Relaxed structures from a DFT study of Al on Hf's site in a stack of monoclinic HfO2(001) between TaC(001) electrodes

They can include metastable forms and reference structures, such as a clean host or a free molecule. Learned potentials proposed many of the starting structures, and made any amorphous part.

A periodic cell (AlC65Hf59O120Ta65), relaxed in r2SCAN:
310
Lattice="11.465 0 0 0.1213 11.555 0 0.0955 0.932 28.1631" pbc="T T T"
Ta 11.378 0.461 0.043
C 10.899 2.697 0.043
C 3.855 3.534 0.018
C 8.331 4.485 0.007
C 1.236 5.348 0.021
C 10.101 7.134 0.004
Ta 5.182 8.55 0.043
Ta 9.786 9.364 0.022
C 9.173 0.045 0.078
Ta 4.251 1.323 0.085
Ta 8.806 2.316 0.102
Ta 1.613 3.131 0.103
Ta 6.107 3.928 0.094
Ta 3.394 5.696 0.058
Ta 7.964 6.634 0.067
Ta 0.881 7.558 0.071
C 4.877 10.685 0.099
Ta 7.123 11.196 0.101
Ta 10.526 4.961 0.217
C 11.368 0.464 2.241
Ta 2.097 0.894 2.224
C 4.313 1.339 2.238
Ta 6.549 1.803 2.208
C 3.476 5.787 2.227
Ta 5.641 6.217 2.154
C 7.885 6.691 2.219
C 0.859 7.573 2.236
Ta 3.056 8.016 2.225
C 5.28 8.463 2.212
Ta 7.511 8.899 2.186
C 9.7 9.36 2.219
Ta 0.434 9.82 2.244
C 2.651 10.233 2.219
C 7.077 11.125 2.249
C 8.739 2.245 2.269
Ta 10.921 2.633 2.268
C 1.676 3.119 2.25
Ta 3.904 3.561 2.253
C 6.091 4.012 2.258
Ta 8.256 4.488 2.283
C 10.52 4.915 2.264
Ta 1.323 5.351 2.279
Ta 10.118 7.187 2.261
Ta 4.849 10.68 2.272
Ta 9.307 11.544 2.263
Ta 3.493 5.796 4.444
C 5.684 6.232 4.446
C 3.066 8.004 4.433
C 0.447 9.795 4.447
Ta 11.384 0.482 4.475
C 2.111 0.901 4.461
Ta 4.327 1.335 4.454
C 6.526 1.789 4.462
Ta 8.729 2.239 4.479
C 10.944 2.682 4.509
Ta 1.662 3.127 4.463
C 3.89 3.561 4.463
Ta 6.109 4.016 4.459
C 8.316 4.462 4.465
Ta 10.525 4.899 4.474
C 1.266 5.341 4.479
Ta 7.881 6.688 4.453
C 10.108 7.128 4.478
Ta 0.857 7.55 4.483
Ta 5.286 8.454 4.462
C 7.493 8.9 4.452
Ta 9.7 9.346 4.468
Ta 2.649 10.218 4.477
C 4.859 10.675 4.455
Ta 7.067 11.121 4.465
C 9.284 11.578 4.469
Ta 3.09 7.959 6.635
Ta 0.411 9.797 6.644
Ta 4.896 10.661 6.639
C 11.38 0.459 6.707
Ta 2.122 0.94 6.695
C 4.315 1.336 6.672
Ta 6.511 1.799 6.718
C 8.736 2.236 6.684
C 1.687 3.122 6.714
Ta 3.871 3.578 6.673
C 6.094 4.007 6.673
Ta 8.312 4.463 6.651
C 10.522 4.907 6.713
Ta 1.282 5.312 6.691
C 3.479 5.777 6.693
Ta 5.692 6.222 6.732
C 7.894 6.673 6.666
Ta 10.068 7.141 6.713
C 0.846 7.558 6.679
C 5.293 8.448 6.679
Ta 7.515 8.902 6.718
C 9.699 9.353 6.671
C 2.656 10.219 6.677
C 7.082 11.123 6.668
Ta 9.293 11.558 6.677
Ta 10.948 2.679 6.794
Ta 2.651 10.12 8.744
Ta 4.267 1.241 8.843
Ta 8.734 2.239 8.834
Ta 6.055 3.924 8.845
C 8.3 4.444 8.841
Ta 7.886 6.553 8.84
Ta 0.864 7.552 8.83
Ta 5.262 8.524 8.825
Ta 9.768 9.444 8.836
Ta 7.093 11.182 8.826
Ta 11.446 0.455 8.87
Ta 1.705 3.174 8.919
C 3.874 3.551 8.869
Ta 10.527 4.908 8.877
Ta 3.446 5.822 8.9
C 3.058 7.97 8.852
C 0.47 9.787 8.866
C 4.851 10.644 8.905
C 9.314 11.586 8.926
C 2.165 0.897 8.95
C 6.503 1.772 8.953
C 1.265 5.346 8.981
C 5.685 6.197 9
C 10.035 7.11 9.002
C 7.534 8.96 8.959
C 10.909 2.682 9.181
O 4.412 1.404 10.947
O 7.841 6.401 10.914
O 0.294 7.675 10.898
O 5.835 8.521 10.937
O 8.384 2.388 10.979
O 3.729 5.662 11.044
Al 7.569 9.394 11.04
O 9.659 9.551 10.987
O 0.895 11.656 10.998
O 1.742 2.965 11.121
O 6.049 3.94 11.135
O 7.103 11.174 11.063
Hf 6.431 1.711 11.166
Hf 5.826 5.959 11.191
O 2.972 8.843 11.234
O 10.308 5.078 11.299
Hf 10.146 3.041 11.431
Hf 9.751 7.066 11.392
Hf 2.527 1.054 11.625
Hf 10.877 10.842 11.977
Hf 2.672 4.405 12.234
Hf 1.593 8.005 12.27
O 10.277 1.203 12.402
O 8.187 8.359 12.392
Hf 4.587 9.164 12.364
O 3.618 10.961 12.619
O 1.709 6.08 12.775
O 5.415 7.179 13.12
O 3.257 2.521 13.174
O 0.761 9.668 13.151
O 10.947 7.355 13.448
O 1.5 0.682 13.502
O 6.038 1.557 13.498
O 9.213 3.193 13.455
O 6.239 9.779 13.53
O 4.173 4.848 13.649
O 1.063 3.928 13.773
O 8.194 6.137 13.821
O 3.246 8.512 13.854
O 10.115 10.807 13.909
Hf 7.292 7.915 14.104
Hf 9.528 1.295 14.332
Hf 4.928 3.098 14.376
Hf 0.407 5.787 14.435
Hf 2.484 10.594 14.35
Hf 6.253 11.377 14.747
Hf 1.691 2.282 14.753
Hf 8.492 4.501 14.82
Hf 4.124 6.697 14.779
Hf 10.82 9.079 14.801
O 11.173 1.841 15.202
O 6.535 4.063 15.156
O 8.843 8.689 15.193
O 4.277 11.15 15.185
O 2.068 6.394 15.292
O 8.16 11.825 15.504
O 10.453 4.817 15.66
O 5.963 7.114 15.734
O 1.286 9.455 15.741
O 3.568 2.54 15.77
O 8.888 2.632 16.049
O 11.259 7.268 16.096
O 2.065 11.93 16.058
O 4.324 5.082 16.239
O 6.589 9.744 16.151
O 5.773 1.134 16.423
O 3.661 7.93 16.52
O 1.295 3.348 16.575
O 10.482 10.176 16.576
O 8.197 5.527 16.666
Hf 3.814 0.62 17.015
Hf 10.751 2.949 16.997
Hf 1.685 7.58 17.02
Hf 8.478 9.816 16.972
Hf 6.191 5.255 17.072
Hf 7.539 1.641 17.318
Hf 9.928 6.273 17.421
Hf 5.371 8.576 17.387
Hf 0.772 10.862 17.393
Hf 3.027 3.997 17.455
O 11.193 1.115 17.757
O 6.665 3.441 17.841
O 8.96 8.035 17.809
O 4.44 10.39 17.813
O 2.142 5.815 17.9
O 8.554 11.517 18.245
O 3.874 2.262 18.36
O 10.821 4.582 18.352
O 6.25 6.874 18.411
O 1.699 9.192 18.387
O 9.265 2.52 18.636
O 2.458 11.739 18.623
O 0.133 7.142 18.736
O 7.054 9.422 18.69
O 4.747 4.787 18.823
O 6.473 1.281 19.158
O 1.949 3.659 19.25
O 4.283 8.232 19.213
O 11.225 10.563 19.243
O 8.889 5.951 19.311
Hf 10.116 0.791 19.57
Hf 3.35 10.045 19.619
Hf 5.626 3.088 19.679
Hf 1.062 5.472 19.674
Hf 7.927 7.75 19.675
Hf 2.381 1.807 19.98
Hf 9.35 4.125 20.018
Hf 7.09 11.059 20.017
Hf 4.802 6.485 20.107
Hf 0.172 8.767 20.1
O 0.371 1.514 20.374
O 9.638 8.539 20.395
O 5.094 10.729 20.434
O 7.367 3.698 20.536
O 2.814 6.082 20.532
O 4.262 2.101 20.933
O 8.962 11.315 20.892
O 11.225 4.402 20.976
O 6.687 6.695 21.071
O 2.079 9.04 21.051
O 9.58 2.225 21.238
O 2.787 11.506 21.198
O 7.346 9.201 21.298
O 0.561 6.848 21.381
O 5.162 4.494 21.541
O 2.006 2.816 21.835
O 4.402 7.619 21.834
O 6.72 12.203 21.87
O 9.025 4.972 21.961
O 11.249 9.755 21.978
Hf 11.46 2.491 22.248
Hf 4.708 11.817 22.196
Hf 2.456 7.191 22.317
Hf 9.197 9.506 22.277
Hf 7.075 4.758 22.374
Hf 8.304 1.444 22.618
Hf 3.67 3.486 22.621
Hf 10.794 5.73 22.707
Hf 1.549 10.544 22.672
O 9.65 7.489 22.807
Hf 6.142 8.16 22.769
O 3.119 5.433 23.145
O 0.599 12.301 23.093
O 5.294 10.096 23.187
O 4.534 1.875 23.52
O 7.251 3.051 23.485
O 9.148 11.302 23.469
O 0.219 4.051 23.565
O 6.933 6.351 23.709
O 2.421 8.845 23.726
O 3.233 11.424 23.702
O 9.938 2.159 23.851
O 7.842 9.006 23.902
O 1.03 6.671 24.054
O 4.96 7.917 24.427
O 2.776 3.333 24.534
O 9.808 5.389 24.608
Hf 8.798 7.126 24.645
O 0.582 10.347 24.596
Hf 4.062 9.771 24.805
Hf 10.693 11.815 24.815
Hf 2.248 5.238 25.031
Hf 3.249 1.457 25.179
Hf 0.686 8.443 25.159
O 10.305 8.154 25.307
Hf 10.617 3.55 25.409
Hf 6.777 2.708 25.928
Hf 5.674 6.677 25.893
Hf 7.618 10.145 25.884
O 7.242 12.152 25.943
O 11.368 1.655 25.998
O 6.199 4.754 26.006
O 3.598 6.323 26.008
O 4.766 2.129 26.134
O 8.764 3.148 26.131
O 0.907 4.354 26.138
O 7.561 7.727 26.118
O 5.584 9.778 26.09
O 9.626 10.635 26.065
O 3.12 11.174 26.09
C 2.215 1.851 28.021
C 6.65 2.716 28.137
C 5.733 7.116 28.079
C 3.174 8.944 28.082
C 7.602 9.888 28.089
C 0.554 10.74 28.102
Ta 2.723 11.181 28.16

A periodic cell (AlC65Hf59O120Ta65), relaxed in r2SCAN:
310
Lattice="11.465 0 0 0.1213 11.555 0 0.0955 0.932 28.1631" pbc="T T T"
Ta 11.379 0.457 0.044
C 10.901 2.69 0.043
C 3.856 3.528 0.016
C 8.333 4.48 0.007
C 1.237 5.343 0.02
C 10.103 7.129 0.003
Ta 5.184 8.544 0.042
Ta 9.787 9.361 0.023
Ta 2.63 10.244 -0.003
C 9.175 0.04 0.08
Ta 4.253 1.32 0.084
Ta 8.807 2.309 0.102
Ta 1.616 3.124 0.102
Ta 6.112 3.925 0.093
Ta 3.398 5.69 0.056
Ta 7.966 6.63 0.066
Ta 0.883 7.552 0.07
C 4.88 10.68 0.099
Ta 7.122 11.19 0.102
Ta 10.527 4.954 0.217
C 11.37 0.458 2.241
Ta 2.1 0.887 2.225
C 4.317 1.332 2.237
Ta 6.553 1.797 2.21
C 1.679 3.113 2.247
C 3.48 5.781 2.224
Ta 5.645 6.211 2.151
C 7.887 6.685 2.221
C 0.861 7.567 2.233
Ta 3.059 8.012 2.224
C 5.283 8.456 2.211
Ta 7.515 8.892 2.185
C 9.702 9.353 2.221
Ta 0.436 9.811 2.246
C 2.653 10.227 2.218
C 8.741 2.238 2.27
Ta 10.92 2.628 2.268
Ta 3.909 3.554 2.252
C 6.095 4.005 2.257
Ta 8.259 4.483 2.283
C 10.523 4.909 2.262
Ta 1.325 5.346 2.279
Ta 10.12 7.18 2.26
Ta 4.854 10.674 2.272
C 7.079 11.118 2.251
Ta 9.307 11.538 2.265
Ta 3.5 5.787 4.441
C 5.688 6.224 4.444
C 3.069 7.996 4.428
C 0.449 9.788 4.446
Ta 11.382 0.474 4.479
C 2.113 0.894 4.458
Ta 4.332 1.331 4.451
C 6.529 1.78 4.463
Ta 8.734 2.227 4.485
C 10.946 2.674 4.509
Ta 1.66 3.117 4.459
C 3.894 3.554 4.459
Ta 6.116 4.012 4.458
C 8.319 4.454 4.465
Ta 10.523 4.891 4.468
C 1.268 5.333 4.475
Ta 7.881 6.685 4.456
C 10.11 7.122 4.479
Ta 0.863 7.543 4.476
Ta 5.287 8.444 4.465
C 7.496 8.893 4.457
Ta 9.705 9.34 4.47
Ta 2.649 10.211 4.473
C 4.862 10.668 4.455
Ta 7.076 11.108 4.467
C 9.287 11.569 4.474
Ta 3.095 7.952 6.627
Ta 0.414 9.779 6.64
Ta 4.906 10.66 6.639
C 11.383 0.45 6.71
Ta 2.133 0.932 6.688
C 4.319 1.328 6.67
Ta 6.507 1.786 6.717
C 8.739 2.228 6.688
C 1.689 3.113 6.71
Ta 3.868 3.562 6.667
C 6.098 3.997 6.67
Ta 8.322 4.457 6.651
C 10.523 4.9 6.711
Ta 1.276 5.304 6.681
C 3.483 5.767 6.687
Ta 5.704 6.21 6.732
C 7.897 6.667 6.664
Ta 10.067 7.128 6.723
C 0.849 7.547 6.673
C 5.295 8.441 6.67
Ta 7.522 8.896 6.734
C 9.705 9.344 6.686
C 2.659 10.212 6.673
C 7.088 11.114 6.671
Ta 9.291 11.545 6.685
Ta 10.957 2.68 6.795
Ta 2.648 10.113 8.741
Ta 4.267 1.227 8.842
Ta 8.741 2.234 8.835
Ta 6.06 3.914 8.84
C 8.302 4.434 8.846
Ta 7.86 6.535 8.836
Ta 0.898 7.538 8.831
Ta 5.237 8.511 8.808
Ta 7.115 11.177 8.833
Ta 11.447 0.454 8.866
C 2.169 0.888 8.941
Ta 1.703 3.169 8.917
C 3.876 3.544 8.861
Ta 10.516 4.896 8.889
Ta 3.464 5.805 8.892
C 3.062 7.96 8.851
Ta 9.797 9.436 8.866
C 0.486 9.776 8.854
C 4.852 10.636 8.899
C 6.505 1.763 8.952
C 1.27 5.331 8.957
C 5.68 6.184 8.998
C 10.03 7.111 8.995
C 7.535 8.952 8.986
C 9.322 11.572 8.954
C 10.917 2.675 9.181
O 4.41 1.399 10.944
O 7.832 6.405 10.923
O 0.372 7.557 10.865
O 5.749 8.487 10.932
O 8.378 2.385 10.981
O 3.724 5.648 11.038
Al 7.392 9.356 11.019
O 9.894 9.44 11.007
O 0.909 11.659 10.995
O 1.757 2.972 11.115
O 6.045 3.927 11.133
O 7.074 11.154 11.058
Hf 6.426 1.719 11.166
O 10.31 5.09 11.248
Hf 5.822 5.949 11.187
O 2.928 8.861 11.242
Hf 9.755 7.125 11.308
Hf 10.133 3.063 11.437
Hf 2.527 1.063 11.629
Hf 10.905 10.862 12.003
Hf 2.679 4.406 12.246
Hf 1.562 8.001 12.292
O 8.162 8.419 12.34
O 10.277 1.229 12.408
Hf 4.532 9.162 12.381
O 3.606 10.97 12.631
O 1.758 6.092 12.822
O 5.408 7.179 13.124
O 3.257 2.522 13.181
O 0.768 9.688 13.169
O 9.209 3.222 13.45
O 10.992 7.379 13.45
O 1.487 0.696 13.505
O 6.039 1.562 13.491
O 6.211 9.788 13.515
O 4.187 4.842 13.654
O 1.052 3.935 13.765
O 8.197 6.166 13.816
O 3.23 8.513 13.869
O 10.126 10.833 13.931
Hf 7.29 7.933 14.072
Hf 9.522 1.316 14.331
Hf 4.933 3.094 14.388
Hf 0.414 5.797 14.447
Hf 2.469 10.611 14.362
Hf 6.247 11.38 14.74
Hf 1.683 2.297 14.756
Hf 8.489 4.527 14.817
Hf 4.124 6.696 14.784
Hf 10.819 9.093 14.809
O 11.166 1.858 15.205
O 6.537 4.077 15.154
O 8.836 8.709 15.175
O 4.271 11.162 15.187
O 2.069 6.385 15.322
O 8.152 11.839 15.501
O 10.45 4.832 15.664
O 5.963 7.132 15.729
O 3.557 2.554 15.776
O 1.285 9.468 15.754
O 8.882 2.649 16.046
O 11.257 7.28 16.101
O 6.582 9.761 16.147
O 2.059 11.945 16.061
O 4.327 5.092 16.245
O 5.764 1.162 16.405
O 3.659 7.939 16.523
O 1.288 3.367 16.576
O 10.478 10.178 16.587
O 8.196 5.54 16.666
Hf 3.812 0.632 17.015
Hf 10.744 2.961 16.998
Hf 1.684 7.588 17.029
Hf 8.472 9.827 16.968
Hf 6.192 5.266 17.074
Hf 7.533 1.651 17.311
Hf 9.926 6.283 17.424
Hf 5.369 8.586 17.383
Hf 0.768 10.872 17.4
Hf 3.023 4.009 17.458
O 11.188 1.125 17.757
O 6.663 3.451 17.841
O 8.953 8.044 17.803
O 4.439 10.402 17.812
O 2.147 5.827 17.915
O 8.549 11.527 18.241
O 3.871 2.273 18.361
O 10.818 4.592 18.356
O 6.247 6.885 18.411
O 1.696 9.202 18.396
O 9.26 2.53 18.635
O 2.456 11.748 18.624
O 11.596 7.15 18.74
O 7.051 9.432 18.686
O 4.747 4.795 18.827
O 6.464 1.286 19.15
O 4.28 8.241 19.213
O 11.223 10.574 19.249
O 1.945 3.666 19.251
O 8.885 5.96 19.312
Hf 10.111 0.802 19.57
Hf 3.348 10.052 19.62
Hf 5.623 3.096 19.679
Hf 1.06 5.479 19.68
Hf 7.923 7.759 19.673
Hf 2.379 1.815 19.982
Hf 9.347 4.134 20.019
Hf 7.087 11.068 20.014
Hf 4.799 6.494 20.107
Hf 0.171 8.775 20.103
O 0.368 1.522 20.374
O 9.636 8.547 20.393
O 5.093 10.735 20.434
O 7.365 3.704 20.537
O 2.813 6.087 20.538
O 4.26 2.106 20.934
O 8.958 11.324 20.891
O 11.222 4.408 20.979
O 6.684 6.702 21.071
O 2.077 9.047 21.055
O 9.577 2.232 21.237
O 2.785 11.512 21.199
O 7.343 9.207 21.296
O 0.56 6.854 21.384
O 5.161 4.498 21.546
O 2.004 2.821 21.837
O 4.4 7.626 21.835
O 6.717 12.211 21.867
O 9.023 4.978 21.963
O 11.246 9.759 21.981
Hf 11.459 2.495 22.248
Hf 4.706 11.822 22.196
Hf 2.455 7.195 22.321
Hf 9.194 9.51 22.276
Hf 7.073 4.759 22.376
Hf 8.302 1.447 22.617
Hf 3.669 3.49 22.623
Hf 10.793 5.733 22.709
Hf 1.548 10.547 22.673
O 9.648 7.493 22.806
Hf 6.141 8.163 22.769
O 3.119 5.436 23.149
O 0.597 12.304 23.093
O 5.294 10.1 23.187
O 4.533 1.878 23.522
O 7.25 3.053 23.487
O 9.145 11.305 23.468
O 0.219 4.054 23.567
O 6.931 6.353 23.711
O 2.421 8.848 23.729
O 3.232 11.427 23.703
O 9.937 2.161 23.851
O 7.84 9.008 23.901
O 1.028 6.674 24.057
O 4.959 7.918 24.427
O 2.775 3.335 24.537
O 9.806 5.39 24.61
Hf 8.798 7.128 24.644
O 0.582 10.35 24.598
Hf 4.064 9.772 24.805
Hf 10.691 11.816 24.814
Hf 2.246 5.239 25.033
Hf 3.247 1.457 25.18
Hf 0.685 8.446 25.16
O 10.304 8.156 25.307
Hf 10.616 3.55 25.409
Hf 6.778 2.704 25.928
Hf 5.676 6.674 25.889
Hf 7.62 10.143 25.886
O 7.244 12.149 25.945
O 11.369 1.654 25.998
O 6.201 4.75 26.005
O 3.6 6.32 26.008
O 4.766 2.125 26.135
O 8.765 3.143 26.132
O 0.906 4.352 26.14
O 7.561 7.726 26.117
O 5.586 9.777 26.09
O 9.627 10.635 26.066
O 3.121 11.172 26.091
C 2.216 1.846 28.021
C 6.651 2.711 28.138
C 5.735 7.111 28.077
C 3.177 8.94 28.081
C 7.604 9.883 28.091
C 0.555 10.736 28.102
